Relaxed structures from a DFT study of Si2Cl6 adsorbed on α-quartz SiO2(0001) with 9.7 geminal silanols per nm²

They can include metastable forms and reference structures, such as a clean host or a free molecule. Learned potentials proposed many of the starting structures, and made any amorphous part.

A slab (Cl6H28O84Si37), relaxed in r2SCAN+rVV10 with the first 56 atoms held:
155
Lattice="12.8783 0 0 -6.4392 11.153 0 0 0 30" pbc="T T F"
O 4.898 0.035 5
H 0.004 0.703 5.009
O 0.299 1.628 5
H 8.283 2.296 5.009
O 8.578 3.221 5
H 3.683 3.89 5.009
O 3.978 4.815 5
H -0.916 5.483 5.009
O -0.621 6.408 5
H 7.363 7.076 5.009
O 7.658 8.001 5
H 2.764 8.669 5.009
O 3.058 9.595 5
H -1.836 10.263 5.009
H 6.634 0.006 5.192
H 2.035 1.599 5.192
H 10.314 3.192 5.192
H 5.714 4.786 5.192
H 1.115 6.379 5.192
H -3.485 7.972 5.192
H 4.794 9.565 5.192
O 7.541 0.274 5.441
O 2.942 1.867 5.441
O -1.658 3.46 5.441
O 6.621 5.053 5.441
O 2.022 6.647 5.441
O -2.578 8.24 5.441
O 5.701 9.833 5.441
Si 4.106 0.968 6.098
Si -0.493 2.562 6.098
Si 7.786 4.155 6.098
Si 3.187 5.748 6.098
Si -1.413 7.341 6.098
Si 6.866 8.935 6.098
Si 2.267 10.528 6.098
O 9.677 0.513 6.697
O 5.077 2.107 6.697
O 0.478 3.7 6.697
O 8.757 5.293 6.697
O 4.157 6.887 6.697
O -0.442 8.48 6.697
O -5.042 10.073 6.697
O -0.869 1.538 7.291
O 7.41 3.131 7.291
O 2.81 4.724 7.291
O -1.789 6.317 7.291
O 6.49 7.911 7.291
O 1.891 9.504 7.291
O -2.709 11.097 7.291
Si 10.744 0.739 7.89
Si 6.144 2.333 7.89
Si 1.545 3.926 7.89
Si -3.054 5.519 7.89
Si 5.224 7.113 7.89
Si 0.625 8.706 7.89
Si -3.974 10.299 7.89
O 6.616 0.913 8.486
O 2.018 2.506 8.483
O 10.3 4.099 8.482
O 5.695 5.693 8.484
O 1.097 7.286 8.485
O -3.503 8.879 8.486
O 4.777 10.473 8.486
O 10.066 1.574 9.095
O 5.466 3.168 9.095
O 0.868 4.761 9.096
O 9.147 6.353 9.096
O 4.545 7.948 9.095
O -0.052 9.54 9.096
O -4.654 11.134 9.094
Si 1.747 1.475 9.697
Si 10.029 3.069 9.697
Si 5.428 4.662 9.699
Si 0.83 6.256 9.7
Si -3.771 7.847 9.7
Si 4.507 9.442 9.701
Si -0.093 11.034 9.699
O 4.891 0.083 10.372
O 0.296 1.686 10.374
O 8.576 3.281 10.37
O 3.977 4.869 10.38
O -0.62 6.465 10.381
O 7.654 8.05 10.377
O 3.057 9.653 10.379
O 7.487 0.119 10.82
O 2.89 1.711 10.816
O -1.708 3.307 10.818
O 6.573 4.904 10.815
O 1.975 6.495 10.816
O -2.628 8.086 10.818
O 5.651 9.676 10.819
Si 4.187 1.027 11.48
Si -0.41 2.627 11.484
Si 7.871 4.221 11.48
Si 3.27 5.813 11.486
Si -1.33 7.408 11.488
Si 6.949 8.994 11.485
Si 2.348 10.595 11.488
O 9.854 0.54 11.991
O 5.263 2.12 11.976
O 0.658 3.724 11.989
O 8.94 5.314 11.99
O 4.341 6.906 11.991
O -0.262 8.505 11.994
O -4.856 10.087 11.985
O 3.737 0.203 12.796
O -0.857 1.796 12.796
O 7.418 3.388 12.788
O 2.817 4.989 12.801
O -1.782 6.582 12.802
O 6.499 8.171 12.802
O 1.9 9.767 12.802
Si 10.77 0.894 13.283
Si 6.167 2.486 13.271
Si 1.568 4.081 13.284
Si -3.03 5.673 13.285
Si 5.249 7.265 13.287
Si 0.65 8.861 13.288
Si -3.954 10.453 13.282
O 6.902 1.244 14
O 2.313 2.831 13.99
O -2.285 4.426 13.997
O 5.989 6.017 14.004
O 1.391 7.61 13.997
O -3.214 9.21 14.008
O 5.068 10.793 13.991
H 6.49 0.379 14.199
H 1.906 1.964 14.189
H 4.273 3.191 14.243
H 10.185 3.559 14.195
H 5.58 5.149 14.191
H 0.982 6.742 14.186
H -3.622 8.342 14.196
H 4.658 9.926 14.181
H 0.599 0.003 14.268
O 1.553 0.2 14.279
H 8.906 1.605 14.315
O 9.859 1.798 14.296
O 5.227 3.389 14.262
H -0.31 4.781 14.289
O 0.644 4.976 14.295
H 7.965 6.377 14.278
O 8.92 6.567 14.293
H 3.367 7.967 14.282
O 4.321 8.163 14.293
H -1.224 9.563 14.301
O -0.27 9.759 14.3
Cl 4.244 0.857 16.246
Cl 7.86 3.849 16.236
Cl 8.056 0.656 17.188
Cl 3.969 4.019 17.288
Si 4.882 2.231 17.61
Si 7.215 2.465 17.586
Cl 7.792 3.087 19.434
Cl 4.374 1.545 19.458

A slab (Cl6H28O84Si37), relaxed in r2SCAN+rVV10 with the first 56 atoms held:
155
Lattice="12.8783 0 0 -6.4392 11.153 0 0 0 30" pbc="T T F"
O 4.898 0.035 5
H 0.004 0.703 5.009
O 0.299 1.628 5
H 8.283 2.296 5.009
O 8.578 3.221 5
H 3.683 3.89 5.009
O 3.978 4.815 5
H -0.916 5.483 5.009
O -0.621 6.408 5
H 7.363 7.076 5.009
O 7.658 8.001 5
H 2.764 8.669 5.009
O 3.058 9.595 5
H -1.836 10.263 5.009
H 6.634 0.006 5.192
H 2.035 1.599 5.192
H 10.314 3.192 5.192
H 5.714 4.786 5.192
H 1.115 6.379 5.192
H -3.485 7.972 5.192
H 4.794 9.565 5.192
O 7.541 0.274 5.441
O 2.942 1.867 5.441
O -1.658 3.46 5.441
O 6.621 5.053 5.441
O 2.022 6.647 5.441
O -2.578 8.24 5.441
O 5.701 9.833 5.441
Si 4.106 0.968 6.098
Si -0.493 2.562 6.098
Si 7.786 4.155 6.098
Si 3.187 5.748 6.098
Si -1.413 7.341 6.098
Si 6.866 8.935 6.098
Si 2.267 10.528 6.098
O 9.677 0.513 6.697
O 5.077 2.107 6.697
O 0.478 3.7 6.697
O 8.757 5.293 6.697
O 4.157 6.887 6.697
O -0.442 8.48 6.697
O -5.042 10.073 6.697
O -0.869 1.538 7.291
O 7.41 3.131 7.291
O 2.81 4.724 7.291
O -1.789 6.317 7.291
O 6.49 7.911 7.291
O 1.891 9.504 7.291
O -2.709 11.097 7.291
Si 10.744 0.739 7.89
Si 6.144 2.333 7.89
Si 1.545 3.926 7.89
Si -3.054 5.519 7.89
Si 5.224 7.113 7.89
Si 0.625 8.706 7.89
Si -3.974 10.299 7.89
O 6.621 0.914 8.483
O 2.016 2.505 8.484
O 10.297 4.098 8.484
O 5.695 5.693 8.487
O 1.097 7.286 8.484
O -3.502 8.879 8.485
O 4.776 10.472 8.484
O 10.067 1.573 9.096
O 5.466 3.167 9.096
O 0.866 4.761 9.095
O 9.147 6.353 9.096
O 4.544 7.947 9.095
O -0.052 9.541 9.096
O -4.653 11.134 9.095
Si 1.748 1.475 9.699
Si 10.028 3.068 9.699
Si 5.427 4.661 9.701
Si 0.828 6.255 9.699
Si -3.772 7.847 9.698
Si 4.505 9.441 9.699
Si -0.089 11.036 9.698
O 4.897 0.095 10.369
O 0.297 1.683 10.379
O 8.576 3.275 10.376
O 3.976 4.869 10.38
O -0.623 6.466 10.378
O 7.651 8.051 10.37
O 3.055 9.65 10.379
O 7.491 0.12 10.819
O 2.892 1.716 10.815
O -1.707 3.307 10.817
O 6.572 4.897 10.819
O 1.972 6.493 10.816
O -2.631 8.084 10.82
O 5.65 9.679 10.815
Si 4.19 1.034 11.479
Si -0.41 2.627 11.486
Si 7.869 4.216 11.486
Si 3.268 5.813 11.486
Si -1.332 7.406 11.487
Si 6.948 8.996 11.478
Si 2.348 10.592 11.488
O 9.856 0.534 11.994
O 5.259 2.128 11.988
O 0.659 3.723 11.99
O 8.939 5.311 11.99
O 4.337 6.909 11.989
O -0.266 8.504 11.993
O -4.856 10.088 11.975
O 3.741 0.2 12.787
O -0.863 1.802 12.801
O 7.42 3.388 12.799
O 2.815 4.989 12.802
O -1.78 6.576 12.8
O 6.499 8.171 12.794
O 1.895 9.765 12.801
Si 10.768 0.894 13.287
Si 6.166 2.488 13.284
Si 1.568 4.08 13.286
Si -3.031 5.671 13.285
Si 5.25 7.266 13.282
Si 0.645 8.86 13.287
Si -3.948 10.448 13.269
O 6.896 1.238 14.007
O 2.312 2.831 13.994
O -2.291 4.422 14
O 5.989 6.018 13.998
O 1.385 7.609 13.998
O -3.211 9.201 13.99
O 5.073 10.799 13.998
H 6.492 0.364 14.182
H 1.9 1.967 14.192
H 10.179 3.554 14.187
H 5.581 5.148 14.183
H 0.976 6.74 14.186
H -3.622 8.332 14.178
H 4.665 9.93 14.188
O 1.558 0.193 14.27
H 8.891 1.594 14.295
O 9.845 1.791 14.296
H 4.294 3.191 14.3
O 5.245 3.399 14.283
H -0.313 4.778 14.285
O 0.641 4.973 14.296
H 7.971 6.38 14.295
O 8.925 6.573 14.29
H 3.375 7.971 14.288
O 4.328 8.168 14.29
H -1.227 9.565 14.309
O -0.273 9.761 14.298
H -5.834 11.142 14.269
Cl 4.145 0.756 16.232
Cl 7.039 8.82 16.25
Cl 1.054 1.58 17.235
Cl -2.725 8.154 17.255
Si 2.664 0.387 17.585
Si -4.384 9.275 17.604
Cl 3.409 0.809 19.433
Cl 7.765 8.849 19.455

A slab (Cl6H28O84Si37), relaxed in r2SCAN+rVV10 with the first 56 atoms held:
155
Lattice="12.8783 0 0 -6.4392 11.153 0 0 0 30" pbc="T T F"
O 4.898 0.035 5
H 0.004 0.703 5.009
O 0.299 1.628 5
H 8.283 2.296 5.009
O 8.578 3.221 5
H 3.683 3.89 5.009
O 3.978 4.815 5
H -0.916 5.483 5.009
O -0.621 6.408 5
H 7.363 7.076 5.009
O 7.658 8.001 5
H 2.764 8.669 5.009
O 3.058 9.595 5
H -1.836 10.263 5.009
H 6.634 0.006 5.192
H 2.035 1.599 5.192
H 10.314 3.192 5.192
H 5.714 4.786 5.192
H 1.115 6.379 5.192
H -3.485 7.972 5.192
H 4.794 9.565 5.192
O 7.541 0.274 5.441
O 2.942 1.867 5.441
O -1.658 3.46 5.441
O 6.621 5.053 5.441
O 2.022 6.647 5.441
O -2.578 8.24 5.441
O 5.701 9.833 5.441
Si 4.106 0.968 6.098
Si -0.493 2.562 6.098
Si 7.786 4.155 6.098
Si 3.187 5.748 6.098
Si -1.413 7.341 6.098
Si 6.866 8.935 6.098
Si 2.267 10.528 6.098
O 9.677 0.513 6.697
O 5.077 2.107 6.697
O 0.478 3.7 6.697
O 8.757 5.293 6.697
O 4.157 6.887 6.697
O -0.442 8.48 6.697
O -5.042 10.073 6.697
O -0.869 1.538 7.291
O 7.41 3.131 7.291
O 2.81 4.724 7.291
O -1.789 6.317 7.291
O 6.49 7.911 7.291
O 1.891 9.504 7.291
O -2.709 11.097 7.291
Si 10.744 0.739 7.89
Si 6.144 2.333 7.89
Si 1.545 3.926 7.89
Si -3.054 5.519 7.89
Si 5.224 7.113 7.89
Si 0.625 8.706 7.89
Si -3.974 10.299 7.89
O 6.615 0.913 8.487
O 2.017 2.505 8.484
O 10.299 4.099 8.482
O 5.698 5.693 8.484
O 1.096 7.285 8.483
O -3.501 8.879 8.485
O 4.776 10.472 8.485
O 10.066 1.574 9.095
O 5.466 3.169 9.095
O 0.867 4.761 9.096
O 9.147 6.354 9.097
O 4.546 7.948 9.096
O -0.052 9.54 9.096
O -4.654 11.133 9.095
Si 1.746 1.475 9.698
Si 10.027 3.069 9.697
Si 5.428 4.663 9.699
Si 0.828 6.255 9.698
Si -3.769 7.848 9.7
Si 4.508 9.442 9.701
Si -0.093 11.034 9.7
O 4.892 0.083 10.374
O 0.295 1.684 10.375
O 8.575 3.281 10.369
O 3.976 4.873 10.375
O -0.624 6.463 10.376
O 7.657 8.057 10.377
O 3.057 9.651 10.381
O 7.489 0.117 10.82
O 2.89 1.711 10.816
O -1.71 3.306 10.817
O 6.57 4.901 10.819
O 1.971 6.496 10.816
O -2.627 8.085 10.819
O 5.653 9.681 10.817
Si 4.188 1.029 11.481
Si -0.412 2.627 11.483
Si 7.869 4.218 11.483
Si 3.269 5.817 11.483
Si -1.329 7.404 11.486
Si 6.951 9.001 11.485
Si 2.348 10.591 11.489
O 9.854 0.535 11.994
O 5.263 2.122 11.975
O 0.656 3.724 11.986
O 8.937 5.312 11.993
O 4.336 6.913 11.988
O -0.259 8.498 11.992
O -4.857 10.097 11.988
O 3.74 0.209 12.8
O -0.862 1.801 12.798
O 7.422 3.381 12.79
O 2.817 4.986 12.794
O -1.78 6.576 12.8
O 6.5 8.177 12.799
O 1.897 9.765 12.803
Si 10.768 0.895 13.286
Si 6.168 2.481 13.273
Si 1.57 4.077 13.279
Si -3.031 5.674 13.286
Si 5.251 7.268 13.28
Si 0.649 8.857 13.288
Si -3.948 10.454 13.284
O 6.895 1.233 13.998
O 2.313 2.825 13.983
O -2.297 4.426 14.007
O 5.989 6.009 13.979
O 1.389 7.608 14.003
O -3.209 9.206 13.998
O 5.069 10.8 14
H 5.574 5.137 14.135
H 6.483 0.366 14.187
H 1.904 1.958 14.178
H 10.18 3.55 14.181
H 0.98 6.741 14.191
H -3.617 8.335 14.183
H 4.664 9.929 14.184
H 0.611 0.003 14.286
O 1.565 0.199 14.291
H 8.895 1.605 14.303
O 9.849 1.799 14.294
H 4.276 3.197 14.252
O 5.231 3.394 14.259
H -0.305 4.775 14.292
O 0.649 4.971 14.294
H 7.977 6.373 14.308
O 8.928 6.583 14.289
H 3.386 7.96 14.313
O 4.335 8.173 14.29
H -1.233 9.555 14.286
O -0.28 9.753 14.294
Cl 7.844 3.879 16.241
Cl 3.441 5.348 16.282
Cl 5.337 1.924 17.305
Cl 6.003 7.182 17.388
Si 6.373 3.641 17.633
Si 4.925 5.483 17.674
Cl 7.261 3.542 19.461
Cl 4.05 5.528 19.51

A slab (Cl6H28O84Si37), relaxed in r2SCAN+rVV10 with the first 56 atoms held:
155
Lattice="12.8783 0 0 -6.4392 11.153 0 0 0 30" pbc="T T F"
O 4.898 0.035 5
H 0.004 0.703 5.009
O 0.299 1.628 5
H 8.283 2.296 5.009
O 8.578 3.221 5
H 3.683 3.89 5.009
O 3.978 4.815 5
H -0.916 5.483 5.009
O -0.621 6.408 5
H 7.363 7.076 5.009
O 7.658 8.001 5
H 2.764 8.669 5.009
O 3.058 9.595 5
H -1.836 10.263 5.009
H 6.634 0.006 5.192
H 2.035 1.599 5.192
H 10.314 3.192 5.192
H 5.714 4.786 5.192
H 1.115 6.379 5.192
H -3.485 7.972 5.192
H 4.794 9.565 5.192
O 7.541 0.274 5.441
O 2.942 1.867 5.441
O -1.658 3.46 5.441
O 6.621 5.053 5.441
O 2.022 6.647 5.441
O -2.578 8.24 5.441
O 5.701 9.833 5.441
Si 4.106 0.968 6.098
Si -0.493 2.562 6.098
Si 7.786 4.155 6.098
Si 3.187 5.748 6.098
Si -1.413 7.341 6.098
Si 6.866 8.935 6.098
Si 2.267 10.528 6.098
O 9.677 0.513 6.697
O 5.077 2.107 6.697
O 0.478 3.7 6.697
O 8.757 5.293 6.697
O 4.157 6.887 6.697
O -0.442 8.48 6.697
O -5.042 10.073 6.697
O -0.869 1.538 7.291
O 7.41 3.131 7.291
O 2.81 4.724 7.291
O -1.789 6.317 7.291
O 6.49 7.911 7.291
O 1.891 9.504 7.291
O -2.709 11.097 7.291
Si 10.744 0.739 7.89
Si 6.144 2.333 7.89
Si 1.545 3.926 7.89
Si -3.054 5.519 7.89
Si 5.224 7.113 7.89
Si 0.625 8.706 7.89
Si -3.974 10.299 7.89
O 6.614 0.912 8.485
O 2.017 2.506 8.484
O 10.297 4.1 8.486
O 5.698 5.692 8.48
O 1.099 7.286 8.485
O -3.502 8.88 8.487
O 4.776 10.473 8.489
O 10.065 1.576 9.094
O 5.466 3.167 9.095
O 0.868 4.761 9.096
O 9.147 6.355 9.095
O 4.547 7.945 9.097
O -0.055 9.54 9.095
O -4.653 11.134 9.095
Si 1.746 1.475 9.698
Si 10.027 3.069 9.7
Si 5.427 4.663 9.695
Si 0.83 6.256 9.7
Si -3.77 7.848 9.701
Si 4.506 9.439 9.701
Si -0.094 11.034 9.699
O 4.894 0.087 10.378
O 0.296 1.684 10.377
O 8.576 3.28 10.378
O 3.974 4.873 10.369
O -0.622 6.465 10.376
O 7.657 8.056 10.38
O 3.051 9.639 10.373
O 7.49 0.117 10.815
O 2.89 1.713 10.816
O -1.708 3.306 10.819
O 6.569 4.903 10.814
O 1.972 6.493 10.82
O -2.626 8.086 10.819
O 5.648 9.674 10.822
Si 4.187 1.032 11.484
Si -0.412 2.624 11.488
Si 7.866 4.224 11.483
Si 3.272 5.812 11.482
Si -1.328 7.406 11.486
Si 6.947 8.995 11.489
Si 2.348 10.586 11.48
O 9.867 0.523 11.973
O 5.257 2.128 11.984
O 0.657 3.717 11.997
O 8.929 5.325 11.988
O 4.342 6.905 11.989
O -0.258 8.5 11.992
O -4.864 10.093 11.993
O 3.734 0.21 12.801
O -0.864 1.79 12.796
O 7.412 3.396 12.795
O 2.826 4.979 12.794
O -1.777 6.576 12.798
O 6.499 8.168 12.804
O 1.899 9.769 12.8
Si 10.761 0.888 13.276
Si 6.167 2.485 13.28
Si 1.574 4.08 13.284
Si -3.028 5.67 13.278
Si 5.248 7.262 13.287
Si 0.651 8.861 13.287
Si -3.953 10.454 13.286
O 6.913 1.232 13.981
O 2.31 2.831 14.001
O -2.295 4.404 13.968
O 5.984 6.011 14.003
O 1.394 7.615 14.003
O -3.209 9.207 14
O 5.054 10.797 14.007
H 10.158 3.538 14.132
H 6.504 0.366 14.18
H 8.858 1.595 14.236
H 1.9 1.962 14.186
H 5.57 5.144 14.187
H 0.99 6.742 14.184
H -3.613 8.335 14.184
H 4.646 9.927 14.19
H 0.606 0 14.287
O 1.559 0.198 14.294
O 9.813 1.792 14.257
H 4.282 3.178 14.277
O 5.236 3.375 14.289
H -0.284 4.784 14.321
O 0.664 4.999 14.286
H 7.988 6.373 14.307
O 8.94 6.575 14.294
H 3.367 7.964 14.284
O 4.321 8.161 14.291
H -1.229 9.565 14.286
O -0.274 9.759 14.294
Cl 8.012 3.81 16.241
Cl -0.458 2.345 16.251
Cl -1.38 5.401 17.211
Cl 8.873 0.802 17.395
Si -1.53 3.413 17.616
Si 9.084 2.807 17.654
Cl -0.756 3.033 19.458
Cl 8.355 3.335 19.479
